Relaxed structures from a DFT study of one Mo atom on free-standing monolayer 1H-MoS2 with one S vacancy in the upper face, at 6% biaxial tension

They can include metastable forms and reference structures, such as a clean host or a free molecule. Learned potentials proposed many of the starting structures, and made any amorphous part.

A slab (Mo28S53), relaxed in r2SCAN+rVV10:
81
Lattice="15.1323 8.7367 0 -15.1323 8.7367 0 0 0 17" pbc="T T F"
S -0.006 0.016 6.882
S -1.682 2.954 6.911
S 1.673 2.955 6.91
S -10.034 5.794 6.938
S 10.031 5.796 6.939
S -11.714 8.701 6.903
S 11.711 8.705 6.904
S -1.766 14.524 6.89
S 1.763 14.521 6.89
S -6.702 5.811 6.955
S -3.358 5.829 6.957
S 3.351 5.827 6.957
S 6.697 5.81 6.956
S -0.004 5.851 6.95
S -8.389 8.723 6.951
S -5.04 8.729 6.962
S -1.683 8.746 6.96
S 1.678 8.744 6.96
S 5.035 8.727 6.962
S 8.385 8.723 6.951
S -10.098 11.638 6.95
S -6.743 11.631 6.955
S -3.379 11.635 6.954
S 3.375 11.632 6.954
S 6.738 11.629 6.954
S 10.091 11.639 6.95
S -0.003 11.655 6.951
Mo -13.42 9.704 8.347
Mo -0.001 15.499 8.293
Mo -3.357 3.878 8.443
Mo -0.005 3.898 8.437
Mo 3.349 3.876 8.442
Mo -11.726 6.775 8.416
Mo 11.721 6.779 8.418
Mo -10.083 9.689 8.44
Mo 10.077 9.691 8.44
Mo 13.413 9.707 8.351
Mo -1.699 12.627 8.436
Mo 1.695 12.625 8.436
Mo -8.382 6.78 8.45
Mo -5.033 6.788 8.462
Mo -1.681 6.804 8.459
Mo 1.675 6.803 8.459
Mo 5.028 6.786 8.463
Mo 8.378 6.78 8.451
Mo -6.726 9.695 8.46
Mo -3.366 9.707 8.463
Mo -0.003 9.719 8.459
Mo 3.361 9.705 8.462
Mo 6.721 9.694 8.46
Mo -8.424 12.605 8.456
Mo -5.066 12.605 8.451
Mo 5.062 12.603 8.451
Mo 8.418 12.605 8.456
S -1.65 2.854 9.917
S 1.64 2.852 9.915
S -10.067 5.812 9.936
S 10.063 5.814 9.938
S -11.816 8.712 9.912
S 11.81 8.717 9.914
S -10.108 11.63 9.946
S 10.101 11.631 9.947
S -0.003 11.675 9.942
S -1.677 14.639 9.891
S 1.675 14.636 9.891
S -6.71 5.809 9.959
S -3.351 5.812 9.958
S -0.004 5.826 9.951
S 3.344 5.81 9.958
S 6.705 5.809 9.959
S -8.41 8.722 9.953
S -5.042 8.73 9.963
S -1.681 8.745 9.962
S 1.675 8.744 9.962
S 5.037 8.728 9.963
S 8.404 8.721 9.953
S -6.741 11.636 9.958
S 6.735 11.635 9.958
S -3.369 11.659 9.952
S 3.364 11.657 9.951
Mo 0.017 17.288 10.118

A slab (Mo28S53, net moment 6 μB), relaxed in r2SCAN+rVV10:
81
Lattice="15.1323 8.7367 0 -15.1323 8.7367 0 0 0 17" pbc="T T F"
S -1.733 3.006 6.328
S 1.714 3.125 6.303
S -3.39 5.866 6.347
S 3.369 5.93 6.344
S 8.356 8.737 6.347
S 11.662 8.733 6.328
S -3.452 11.589 6.344
S -1.851 14.425 6.303
S -5.08 2.932 6.365
S 5.051 2.964 6.376
S -10.053 5.803 6.422
S -6.724 5.832 6.36
S 6.7 5.849 6.356
S 10.027 5.816 6.363
S -0.025 5.88 6.363
S -11.691 8.734 6.407
S -8.391 8.748 6.375
S -5.081 8.732 6.36
S -1.716 8.744 6.356
S 1.661 8.764 6.363
S 5.029 8.769 6.36
S -0.043 11.616 6.377
S 3.36 11.628 6.375
S 6.719 11.642 6.36
S -6.76 11.651 6.363
S 1.722 14.492 6.407
S -15.086 8.709 7.382
Mo -1.939 1.118 7.81
Mo 1.918 1.298 7.796
Mo -0.167 15.162 7.796
Mo -6.742 3.891 7.861
Mo 6.716 3.92 7.866
Mo -3.397 3.95 7.856
Mo -0.019 3.954 7.856
Mo 3.386 4.034 7.858
Mo -11.701 6.754 7.931
Mo -8.352 6.809 7.881
Mo -5.056 6.803 7.864
Mo -1.717 6.827 7.857
Mo 1.673 6.847 7.86
Mo 5.036 6.847 7.863
Mo 8.36 6.808 7.857
Mo 11.698 6.775 7.856
Mo -6.736 9.714 7.876
Mo -3.413 9.686 7.863
Mo -0.038 9.695 7.866
Mo 3.351 9.711 7.877
Mo 6.712 9.712 7.865
Mo 10.011 9.702 7.856
Mo -10.03 9.751 7.882
Mo -1.802 12.523 7.858
Mo 1.671 12.546 7.882
Mo -5.094 12.6 7.86
Mo 5.059 12.563 7.881
S -5.068 2.925 9.347
S -1.737 2.966 9.362
S 5.046 2.986 9.359
S 1.717 3.085 9.372
S -9.984 5.763 9.403
S -6.701 5.82 9.375
S 10.031 5.82 9.351
S -3.384 5.859 9.369
S -0.026 5.874 9.351
S 3.365 5.924 9.375
S 6.704 5.855 9.368
S -5.069 8.729 9.374
S -1.719 8.738 9.368
S 8.365 8.736 9.37
S -11.759 8.825 9.425
S -8.384 8.755 9.382
S 1.655 8.754 9.372
S 5.037 8.76 9.374
S 11.694 8.756 9.363
S -3.449 11.595 9.375
S -0.064 11.608 9.359
S 3.357 11.618 9.382
S 6.741 11.628 9.375
S -6.754 11.661 9.372
S -1.814 14.442 9.372
S 1.61 14.506 9.425
Mo -11.758 6.788 10.697

A slab (Mo28S53, net moment 2 μB), relaxed in r2SCAN+rVV10:
81
Lattice="15.1323 8.7367 0 -15.1323 8.7367 0 0 0 17" pbc="T T F"
S -5.02 2.897 6.902
S -1.612 2.897 6.903
S -10.077 5.817 6.898
S -6.722 5.816 6.897
S -3.345 5.813 6.907
S 0.02 5.838 6.948
S 6.739 5.835 6.932
S 3.397 5.883 6.948
S -8.401 8.748 6.913
S -5.046 8.708 6.913
S -1.685 8.718 6.932
S 1.686 8.735 6.929
S 8.425 8.725 6.907
S 11.817 8.682 6.903
S -11.834 8.755 6.91
S 5.066 8.751 6.913
S -6.723 11.644 6.929
S -3.398 11.588 6.948
S 3.355 11.636 6.913
S 6.734 11.648 6.897
S -5.047 14.535 6.948
S 1.632 14.606 6.911
S 1.77 3.03 7.006
S 5.057 2.973 6.963
S -0.047 11.605 6.963
S -1.74 14.424 7.006
Mo -14.319 8.266 7.343
Mo -1.712 0.987 8.384
Mo -6.713 3.874 8.394
Mo -3.339 3.875 8.403
Mo 6.75 3.899 8.441
Mo -11.727 6.769 8.4
Mo -8.403 6.791 8.403
Mo -5.043 6.769 8.406
Mo -1.684 6.791 8.429
Mo 1.706 6.827 8.447
Mo 5.074 6.84 8.437
Mo 8.409 6.798 8.429
Mo -10.051 9.742 8.423
Mo -6.718 9.691 8.416
Mo -3.387 9.657 8.437
Mo -0.003 9.676 8.441
Mo 3.38 9.707 8.416
Mo 6.748 9.717 8.406
Mo 10.106 9.689 8.403
Mo -5.06 12.581 8.447
Mo 1.669 12.568 8.424
Mo 5.048 12.616 8.404
Mo 0.035 3.923 8.464
Mo 3.422 4.01 8.505
Mo -1.762 12.503 8.505
Mo -3.381 15.479 8.464
Mo 1.958 1.288 8.632
Mo -0.137 15.132 8.632
S -15.042 8.683 9.558
S -5.026 2.9 9.891
S -1.676 2.891 9.916
S -10.067 5.811 9.912
S -6.724 5.805 9.901
S -3.366 5.799 9.914
S 6.746 5.846 9.939
S 10.051 5.806 9.944
S -0.004 5.864 9.944
S -8.387 8.737 9.914
S -5.063 8.686 9.925
S -1.691 8.706 9.939
S 11.789 8.741 9.916
S 1.702 8.75 9.939
S 5.078 8.776 9.925
S 8.427 8.75 9.914
S -6.728 11.622 9.939
S 3.372 11.629 9.914
S 6.742 11.656 9.902
S 3.412 5.938 9.976
S -11.624 8.724 9.966
S -3.438 11.548 9.976
S 0.003 11.587 9.956
S -10.034 11.675 9.955
S 1.764 14.44 9.966
S 1.724 3.165 10.103
S -1.88 14.396 10.103

A slab (Mo28S53), relaxed in r2SCAN+rVV10:
81
Lattice="15.1323 8.7367 0 -15.1323 8.7367 0 0 0 17" pbc="T T F"
S -5.079 2.932 7.029
S 5.077 2.932 7.027
S -1.732 3.022 6.961
S 1.73 3.022 6.96
S -10.074 5.815 7.039
S -6.729 5.831 7.028
S -0.001 5.843 7.039
S 6.727 5.831 7.028
S 10.072 5.816 7.039
S -3.384 5.869 7.019
S 3.382 5.869 7.019
S -11.651 8.725 6.96
S -8.359 8.731 7.019
S -5.045 8.737 7.031
S -1.687 8.732 7.028
S 1.685 8.732 7.028
S 5.043 8.737 7.031
S 8.357 8.732 7.02
S 11.649 8.726 6.961
S -6.72 11.647 7.028
S -3.393 11.609 7.018
S -0.001 11.61 7.028
S 3.391 11.609 7.019
S 6.718 11.647 7.028
S -1.753 14.463 6.96
S 1.751 14.463 6.959
S -0.002 -0.001 7.385
Mo -1.936 1.117 8.432
Mo 1.934 1.117 8.431
Mo -0.001 15.238 8.429
Mo -6.746 3.894 8.53
Mo -3.392 3.944 8.513
Mo -0.001 3.892 8.515
Mo 3.39 3.944 8.511
Mo 6.744 3.894 8.529
Mo -11.764 6.791 8.515
Mo -8.391 6.8 8.531
Mo -5.052 6.806 8.535
Mo -1.695 6.808 8.532
Mo 1.693 6.808 8.531
Mo 5.05 6.806 8.535
Mo 8.388 6.8 8.532
Mo 11.762 6.792 8.516
Mo -10.023 9.701 8.511
Mo -6.714 9.708 8.535
Mo -3.37 9.696 8.535
Mo -0.001 9.685 8.529
Mo 3.368 9.696 8.535
Mo 6.712 9.708 8.536
Mo 10.021 9.701 8.512
Mo -5.05 12.602 8.531
Mo -1.721 12.566 8.511
Mo 1.719 12.565 8.511
Mo 5.048 12.602 8.531
Mo 0 0 9.779
S -5.068 2.925 10.01
S -1.713 2.937 10.012
S 1.711 2.937 10.011
S 5.066 2.925 10.009
S -10.09 5.825 10.017
S -6.731 5.828 10.038
S -3.376 5.849 10.038
S -0.001 5.824 10.017
S 3.374 5.849 10.037
S 6.729 5.827 10.037
S 10.088 5.825 10.017
S -8.381 8.735 10.037
S -5.045 8.737 10.041
S -1.683 8.732 10.038
S 1.681 8.732 10.037
S 5.043 8.737 10.041
S 8.378 8.735 10.038
S -11.735 8.751 10.011
S 11.733 8.751 10.012
S -3.378 11.626 10.037
S -0.001 11.623 10.009
S 3.376 11.626 10.037
S -6.722 11.651 10.037
S 6.72 11.651 10.038
S -1.687 14.523 10.011
S 1.685 14.522 10.01

A slab (Mo28S53, net moment 4 μB), relaxed in r2SCAN+rVV10:
81
Lattice="15.1323 8.7367 0 -15.1323 8.7367 0 0 0 17" pbc="T T F"
S 1.943 2.721 6.947
S -1.906 2.813 6.938
S -11.456 8.595 6.922
S 11.56 8.617 6.935
S -1.657 9.045 6.937
S 9.895 11.511 6.947
S -9.969 5.768 7.011
S -6.628 5.789 7.017
S 3.321 5.793 7.026
S 6.679 5.772 7.018
S 10.019 5.791 7.016
S -0.069 6.14 6.977
S -8.246 8.672 7.003
S -4.966 8.714 7.016
S 5.003 8.701 7.013
S 8.286 8.651 7.002
S 1.696 8.846 7.009
S -9.982 11.586 7.028
S -6.691 11.614 7.015
S 6.697 11.598 7.011
S -3.379 11.724 7.003
S 3.395 11.669 6.997
S 0.036 11.783 6.997
S -1.727 14.582 6.977
S 1.783 14.58 6.977
S -3.21 5.759 7.053
S 0.039 0.098 7.303
Mo 0.024 15.42 8.423
Mo 0.081 2.4 8.46
Mo -3.673 3.641 8.503
Mo 3.459 3.809 8.519
Mo -1.335 4.721 8.485
Mo -8.287 6.743 8.515
Mo 8.331 6.743 8.519
Mo -11.616 6.759 8.509
Mo -4.955 6.775 8.513
Mo 4.999 6.756 8.519
Mo 11.684 6.773 8.515
Mo 1.68 6.916 8.501
Mo -1.629 7.271 8.503
Mo -12.957 9.584 8.47
Mo -9.898 9.61 8.515
Mo 9.933 9.612 8.512
Mo 13.056 9.614 8.482
Mo -6.631 9.672 8.519
Mo 6.666 9.654 8.517
Mo -3.338 9.813 8.514
Mo 3.371 9.751 8.511
Mo 0.018 9.884 8.504
Mo -8.361 12.574 8.525
Mo -5.061 12.621 8.519
Mo 5.073 12.589 8.514
Mo 8.375 12.559 8.517
Mo -1.69 12.688 8.503
Mo 1.744 12.676 8.498
S 1.851 2.64 10.035
S -1.827 2.77 10.024
S -3.192 5.747 9.951
S -9.977 5.77 10.017
S -6.625 5.789 10.016
S 3.307 5.791 9.997
S 6.677 5.776 10.026
S 10.026 5.795 10.023
S -0.065 6.122 10.01
S -8.251 8.67 10.029
S -4.961 8.711 10.016
S 4.998 8.706 10.019
S 8.292 8.655 10.03
S 1.69 8.843 10.002
S -9.994 11.579 10.011
S -6.687 11.611 10.028
S 6.695 11.599 10.022
S -3.364 11.729 10.021
S 3.382 11.676 10.018
S 0.037 11.79 10.004
S -1.674 14.616 9.989
S 1.727 14.612 9.983
S -11.491 8.608 10.061
S 11.592 8.635 10.062
S -1.649 9.04 10.078
S 9.911 11.512 10.077

A slab (Mo28S53, net moment 2 μB), relaxed in r2SCAN+rVV10:
81
Lattice="15.1323 8.7367 0 -15.1323 8.7367 0 0 0 17" pbc="T T F"
S 0.071 6.167 6.87
S -1.875 2.647 6.985
S 1.721 2.862 6.994
S -10.018 5.811 7.007
S -6.683 5.812 7.003
S -3.332 5.787 7.011
S 6.697 5.799 6.991
S 3.397 5.879 6.991
S 11.487 8.585 6.958
S -11.569 8.664 6.969
S -8.32 8.712 7.001
S -5.005 8.72 6.996
S 8.281 8.688 6.992
S -1.679 8.812 6.998
S 5.023 8.76 6.987
S 1.723 8.887 6.98
S -10.054 11.645 7.011
S -6.729 11.61 6.996
S 6.72 11.644 6.995
S 10.015 11.603 7.02
S -3.38 11.652 6.995
S 0.005 11.707 7.01
S 3.393 11.7 6.99
S -5.132 14.49 7.001
S -1.703 14.559 7.034
S 1.709 14.582 7.025
Mo -0.064 2.125 8.506
Mo -3.442 3.848 8.514
Mo 3.416 3.936 8.496
Mo 0.242 4.52 8.482
Mo 11.632 6.728 8.513
Mo -11.672 6.782 8.515
Mo -8.339 6.783 8.51
Mo -4.996 6.783 8.5
Mo 5.045 6.819 8.494
Mo 8.329 6.753 8.505
Mo -1.637 6.879 8.492
Mo 1.756 6.984 8.491
Mo 9.909 9.62 8.518
Mo -9.964 9.679 8.525
Mo -6.676 9.679 8.505
Mo -3.361 9.733 8.5
Mo 6.67 9.701 8.501
Mo 0.019 9.782 8.5
Mo 3.386 9.784 8.497
Mo -8.398 12.602 8.502
Mo -5.081 12.574 8.503
Mo -1.718 12.616 8.51
Mo 1.726 12.639 8.508
Mo 5.077 12.621 8.504
Mo 8.384 12.605 8.506
Mo -12.971 9.644 8.575
Mo 12.893 9.561 8.573
Mo 0.012 15.352 8.59
S 15.09 8.711 9.758
S 1.745 2.967 10.02
S -10.012 5.8 10.009
S -6.678 5.812 10.007
S -3.326 5.799 9.991
S 6.69 5.802 10.008
S 3.397 5.886 9.995
S -8.303 8.71 10.025
S -5 8.719 10.007
S 8.264 8.686 10.025
S -1.678 8.805 9.995
S 5.018 8.756 10.006
S 1.724 8.878 10.011
S -6.729 11.612 10.01
S -3.385 11.643 10.013
S 6.718 11.64 10.012
S 10.008 11.607 10.002
S -10.056 11.663 10.005
S 0.006 11.691 10.003
S 3.399 11.688 10.016
S -5.14 14.481 10.01
S -1.757 14.518 10.033
S 1.753 14.533 10.041
S -1.898 2.716 10.064
S 0.068 6.157 10.105
S 11.436 8.546 10.122
S -11.519 8.631 10.13

A slab (Mo28S53), relaxed in r2SCAN+rVV10:
81
Lattice="15.1323 8.7367 0 -15.1323 8.7367 0 0 0 17" pbc="T T F"
S 2.278 2.56 6.653
S -11.319 8.49 7.038
S 3.335 5.835 7.124
S -9.867 11.599 7.135
S -1.929 3.09 7.174
S -6.705 5.816 7.238
S 6.729 5.826 7.194
S 10.066 5.851 7.24
S -8.198 8.683 7.198
S 1.639 8.738 7.211
S 5.012 8.709 7.193
S 8.331 8.726 7.222
S -5.001 8.783 7.244
S -1.714 8.815 7.245
S 11.613 8.787 7.239
S 3.382 11.586 7.197
S 6.699 11.593 7.221
S -6.654 11.665 7.216
S -3.372 11.678 7.228
S -0.009 11.657 7.225
S 5.159 14.445 7.218
S 1.784 14.47 7.166
S -1.736 14.563 7.192
S -0.16 5.935 7.28
S -3.44 5.955 7.274
S 9.952 11.668 7.252
Mo 0.272 2.101 7.735
Mo -12.791 9.571 8.448
Mo 3.482 3.837 8.484
Mo -2.096 1.243 8.738
Mo -8.333 6.76 8.732
Mo 1.624 6.801 8.694
Mo 5.006 6.764 8.669
Mo 8.361 6.803 8.725
Mo 11.719 6.83 8.737
Mo -9.854 9.622 8.661
Mo -6.642 9.733 8.74
Mo -0.018 9.736 8.732
Mo 3.345 9.671 8.704
Mo 6.669 9.663 8.726
Mo 5.057 12.536 8.723
Mo -8.343 12.619 8.691
Mo -5.035 12.646 8.736
Mo -1.71 12.635 8.721
Mo 1.739 12.566 8.7
Mo 8.327 12.614 8.746
Mo 0.056 15.257 8.679
Mo 3.51 15.436 8.677
Mo -3.568 4.013 8.754
Mo -5.08 6.864 8.766
Mo -1.764 6.944 8.799
Mo 9.943 9.708 8.76
Mo -3.361 9.774 8.757
Mo -0.457 4.158 8.875
S 0.054 0.149 9.17
S 1.563 2.877 9.718
S 3.331 5.705 10.105
S -10.065 11.627 10.106
S 6.681 5.813 10.198
S 10.058 5.848 10.226
S -11.498 8.624 10.199
S -8.277 8.713 10.234
S 1.674 8.721 10.204
S 4.988 8.668 10.206
S 3.368 11.583 10.221
S 6.678 11.589 10.246
S -6.702 11.682 10.237
S 0.011 11.676 10.211
S 1.777 14.495 10.196
S 5.111 14.481 10.213
S -1.704 14.569 10.224
S -2.046 3.07 10.347
S -6.737 5.819 10.261
S -3.461 5.939 10.286
S -0.053 6.033 10.346
S 8.304 8.708 10.257
S 11.61 8.729 10.289
S -5.021 8.799 10.271
S -1.698 8.86 10.284
S -3.364 11.704 10.252
S 9.939 11.673 10.258

A slab (Mo28S53), relaxed in r2SCAN+rVV10:
81
Lattice="15.1323 8.7367 0 -15.1323 8.7367 0 0 0 17" pbc="T T F"
S -5.068 2.925 6.992
S -1.715 2.937 6.987
S 1.712 2.938 6.986
S 5.066 2.926 6.99
S -10.088 5.824 6.983
S -6.731 5.827 6.964
S -3.377 5.849 6.963
S -0.001 5.825 6.982
S 3.375 5.849 6.962
S 6.729 5.828 6.964
S 10.087 5.824 6.984
S -8.38 8.735 6.963
S -5.045 8.736 6.961
S -1.683 8.732 6.963
S 1.681 8.732 6.963
S 5.044 8.737 6.961
S 8.378 8.735 6.964
S -11.733 8.751 6.986
S 11.731 8.752 6.988
S -3.38 11.625 6.963
S -0.001 11.623 6.99
S 3.377 11.625 6.963
S -6.722 11.651 6.964
S 6.72 11.651 6.964
S -1.689 14.522 6.986
S 1.687 14.521 6.986
Mo -0.004 0.001 7.218
Mo -6.746 3.894 8.473
Mo -3.392 3.944 8.488
Mo -0.001 3.891 8.482
Mo 3.389 3.943 8.487
Mo 6.744 3.894 8.472
Mo -11.763 6.791 8.482
Mo -8.39 6.8 8.47
Mo -5.052 6.806 8.467
Mo -1.696 6.808 8.469
Mo 1.693 6.808 8.468
Mo 5.05 6.806 8.466
Mo 8.388 6.8 8.471
Mo 11.762 6.791 8.483
Mo -10.023 9.701 8.487
Mo -6.714 9.708 8.466
Mo -3.37 9.696 8.466
Mo -0.001 9.685 8.471
Mo 3.368 9.696 8.466
Mo 6.712 9.708 8.467
Mo 10.021 9.701 8.489
Mo -5.05 12.602 8.47
Mo -1.721 12.566 8.487
Mo 1.719 12.565 8.487
Mo 5.048 12.602 8.47
Mo -1.938 1.118 8.569
Mo 1.933 1.117 8.564
Mo -0.001 15.239 8.565
S -0.002 0 9.612
S -5.079 2.932 9.973
S 5.076 2.931 9.972
S -1.731 3.022 10.038
S 1.73 3.02 10.036
S -10.075 5.816 9.961
S -6.729 5.831 9.974
S -0.001 5.841 9.96
S 6.726 5.831 9.974
S 10.073 5.816 9.961
S -3.383 5.869 9.982
S 3.381 5.868 9.981
S -11.653 8.725 10.036
S -8.36 8.732 9.982
S -5.045 8.737 9.97
S -1.687 8.732 9.972
S 1.684 8.731 9.972
S 5.043 8.737 9.97
S 8.358 8.732 9.983
S 11.65 8.725 10.039
S -6.72 11.648 9.973
S -3.392 11.61 9.981
S -0.001 11.61 9.971
S 3.39 11.61 9.982
S 6.717 11.648 9.974
S -1.751 14.464 10.037
S 1.75 14.464 10.037

A slab (Mo28S53, net moment 2 μB), relaxed in r2SCAN+rVV10:
81
Lattice="15.1323 8.7367 0 -15.1323 8.7367 0 0 0 17" pbc="T T F"
S 1.982 14.414 6.889
S 1.662 2.915 7.006
S -1.731 3.155 7.022
S 6.605 5.735 7.032
S -9.928 5.758 7.011
S -6.63 5.786 7.036
S 3.318 5.804 7.028
S 0.01 5.941 7.023
S -3.322 6.101 6.967
S 8.21 8.597 6.977
S 11.552 8.577 7.022
S -11.603 8.677 6.971
S -8.335 8.686 7.026
S 5.005 8.688 7.031
S -5.019 8.811 7.035
S 1.689 8.78 7.021
S -1.649 8.872 7.021
S -10.111 11.592 7.036
S -6.771 11.598 7.037
S 3.471 11.589 7.01
S 6.82 11.607 7.036
S -3.335 11.712 7.037
S 0.031 11.71 7.023
S -5.266 14.424 6.974
S -4.873 2.821 7.089
S -1.704 14.702 7.056
S 0.21 17.308 7.129
Mo -13.232 9.636 8.431
Mo 0.4 15.261 8.421
Mo -3.013 1.763 8.54
Mo -6.636 3.848 8.536
Mo 3.334 3.853 8.524
Mo 0.019 4.012 8.517
Mo -3.288 4.323 8.536
Mo 11.385 6.591 8.542
Mo -11.606 6.717 8.491
Mo -8.301 6.75 8.531
Mo 4.976 6.746 8.538
Mo 8.252 6.687 8.545
Mo -4.998 6.886 8.538
Mo 1.678 6.853 8.528
Mo -1.659 6.968 8.532
Mo 13.481 8.042 8.538
Mo 9.772 9.453 8.541
Mo -10.015 9.637 8.531
Mo 6.681 9.643 8.54
Mo -6.716 9.693 8.541
Mo 3.378 9.691 8.529
Mo -3.335 9.795 8.538
Mo 0.031 9.788 8.526
Mo -8.466 12.555 8.541
Mo -5.107 12.576 8.543
Mo 1.81 12.571 8.5
Mo 5.146 12.568 8.524
Mo -1.65 12.69 8.526
S -4.875 2.825 9.984
S 1.651 2.817 9.97
S -1.721 3.164 10.039
S -9.964 5.768 10.02
S -6.637 5.786 10.036
S 3.305 5.795 10.032
S 0.013 5.931 10.028
S -11.684 8.646 10.01
S -8.351 8.68 10.044
S 4.996 8.693 10.042
S -5.018 8.809 10.045
S 1.687 8.782 10.035
S -1.639 8.872 10.043
S -10.128 11.584 10.029
S -6.772 11.597 10.048
S 3.452 11.612 10.027
S 6.808 11.616 10.032
S -3.326 11.72 10.036
S 0.045 11.722 10.013
S 1.907 14.479 10.039
S -1.573 14.768 9.988
S 6.599 5.735 10.053
S -3.317 6.102 10.103
S 8.213 8.596 10.108
S 11.582 8.576 10.071
S -5.264 14.421 10.111

A slab (Mo28S53, net moment 2 μB), relaxed in r2SCAN+rVV10:
81
Lattice="15.1323 8.7367 0 -15.1323 8.7367 0 0 0 17" pbc="T T F"
S -14.397 8.541 6.672
S 1.748 2.961 6.95
S -11.427 8.69 6.916
S 1.915 14.414 6.881
S -1.741 14.955 6.899
S -9.948 5.771 7.012
S -6.668 5.796 7.048
S -3.346 5.836 6.996
S -0.001 5.835 6.993
S 3.349 5.83 7.008
S 6.65 5.798 7.045
S 9.936 5.803 7.043
S -8.28 8.713 7.017
S 4.967 8.715 7.048
S -4.997 8.756 7.006
S -1.673 8.773 6.971
S 1.66 8.758 6.992
S -10.04 11.644 7.019
S -6.72 11.64 7.023
S 3.41 11.61 7.019
S -3.343 11.725 6.986
S 0.007 11.709 6.974
S -1.644 2.685 7.133
S 8.184 8.698 7.099
S 11.282 8.707 7.096
S 6.732 11.624 7.08
S 10.039 11.617 7.151
Mo 13.668 8.718 7.356
Mo -13.095 9.67 8.301
Mo 0.322 15.472 8.271
Mo -1.655 12.737 8.436
Mo 0.067 3.902 8.505
Mo 3.387 3.884 8.498
Mo -11.625 6.757 8.46
Mo -8.317 6.787 8.536
Mo -4.993 6.819 8.52
Mo -1.674 6.833 8.481
Mo 1.662 6.817 8.496
Mo 4.975 6.771 8.547
Mo 11.542 6.822 8.535
Mo -9.947 9.679 8.515
Mo -6.661 9.706 8.524
Mo 3.312 9.698 8.528
Mo -3.324 9.76 8.48
Mo -0.012 9.752 8.471
Mo -8.412 12.599 8.536
Mo -5.058 12.614 8.519
Mo 1.737 12.606 8.483
Mo 5.07 12.599 8.546
Mo -6.735 3.891 8.592
Mo -3.331 3.966 8.567
Mo 8.257 6.75 8.582
Mo 6.582 9.684 8.596
Mo 9.749 9.626 8.703
Mo 12.534 9.939 9.033
S -1.576 14.756 9.831
S 1.737 2.785 9.927
S 1.786 14.592 9.946
S -10.017 5.816 10.019
S 3.302 5.804 10.021
S -3.327 5.902 10.028
S 0.009 5.858 9.984
S -11.65 8.685 9.962
S -8.305 8.725 10.042
S -4.965 8.776 10.01
S -1.666 8.785 9.979
S 1.617 8.759 10.004
S -10.076 11.628 10.017
S -6.705 11.629 10.03
S 3.352 11.641 10.027
S -3.283 11.726 9.969
S -0.027 11.726 9.954
S -5.051 2.942 10.085
S -1.622 3.069 10.125
S 6.622 5.763 10.07
S -6.664 5.852 10.056
S 4.907 8.704 10.069
S 6.691 11.653 10.085
S -5.157 14.479 10.057
S 8.105 8.654 10.156
S 11.256 8.51 10.328

A slab (Mo28S53), relaxed in r2SCAN+rVV10:
81
Lattice="15.1323 8.7367 0 -15.1323 8.7367 0 0 0 17" pbc="T T F"
S -5.037 2.907 6.939
S 5.033 2.906 6.939
S -1.68 2.978 6.893
S 1.673 2.981 6.893
S -6.707 5.816 6.944
S -3.363 5.842 6.941
S 3.36 5.841 6.942
S 6.705 5.816 6.944
S 10.044 5.799 6.931
S -0.003 5.878 6.93
S -11.715 8.696 6.893
S -8.395 8.726 6.942
S -5.046 8.738 6.949
S 5.044 8.736 6.949
S 8.394 8.725 6.942
S 11.716 8.701 6.894
S 15.128 8.734 6.882
S -1.686 8.759 6.944
S 1.683 8.758 6.944
S -6.744 11.636 6.944
S -3.379 11.644 6.942
S 3.378 11.641 6.941
S 6.742 11.634 6.944
S -0.001 11.659 6.939
S -1.74 14.533 6.894
S 1.739 14.53 6.893
S 5.088 14.533 6.93
Mo -1.71 0.989 8.325
Mo 1.706 0.985 8.32
Mo 0.001 15.498 8.326
Mo -6.711 3.873 8.443
Mo -3.353 3.892 8.428
Mo -0.004 3.925 8.413
Mo 3.348 3.891 8.427
Mo 6.708 3.873 8.444
Mo -8.388 6.783 8.44
Mo -5.038 6.796 8.448
Mo -1.684 6.819 8.44
Mo 1.68 6.819 8.44
Mo 5.035 6.795 8.448
Mo 8.387 6.783 8.441
Mo 11.736 6.776 8.415
Mo -10.089 9.691 8.427
Mo -6.731 9.7 8.448
Mo -3.369 9.715 8.448
Mo -0.001 9.726 8.443
Mo 3.367 9.713 8.448
Mo 6.729 9.699 8.448
Mo 10.087 9.693 8.428
Mo -5.065 12.609 8.441
Mo -1.695 12.626 8.428
Mo 1.694 12.624 8.428
Mo 5.064 12.606 8.44
Mo 3.396 15.509 8.413
S -5.025 2.9 9.932
S -1.64 2.875 9.896
S 1.631 2.874 9.894
S 5.02 2.899 9.932
S -6.712 5.815 9.946
S -3.352 5.825 9.941
S -0.003 5.847 9.928
S 3.348 5.823 9.941
S 6.71 5.814 9.947
S 10.07 5.814 9.93
S -11.829 8.713 9.894
S -8.416 8.725 9.941
S -5.046 8.737 9.95
S 5.044 8.736 9.95
S 8.414 8.725 9.942
S 11.826 8.719 9.897
S -1.682 8.755 9.946
S 1.679 8.754 9.946
S -6.743 11.641 9.947
S 6.741 11.639 9.946
S -3.369 11.661 9.942
S -0.001 11.672 9.932
S 3.368 11.659 9.941
S 5.061 14.548 9.928
S -1.669 14.619 9.897
S 1.669 14.617 9.896
Mo 0.023 0.017 10.118
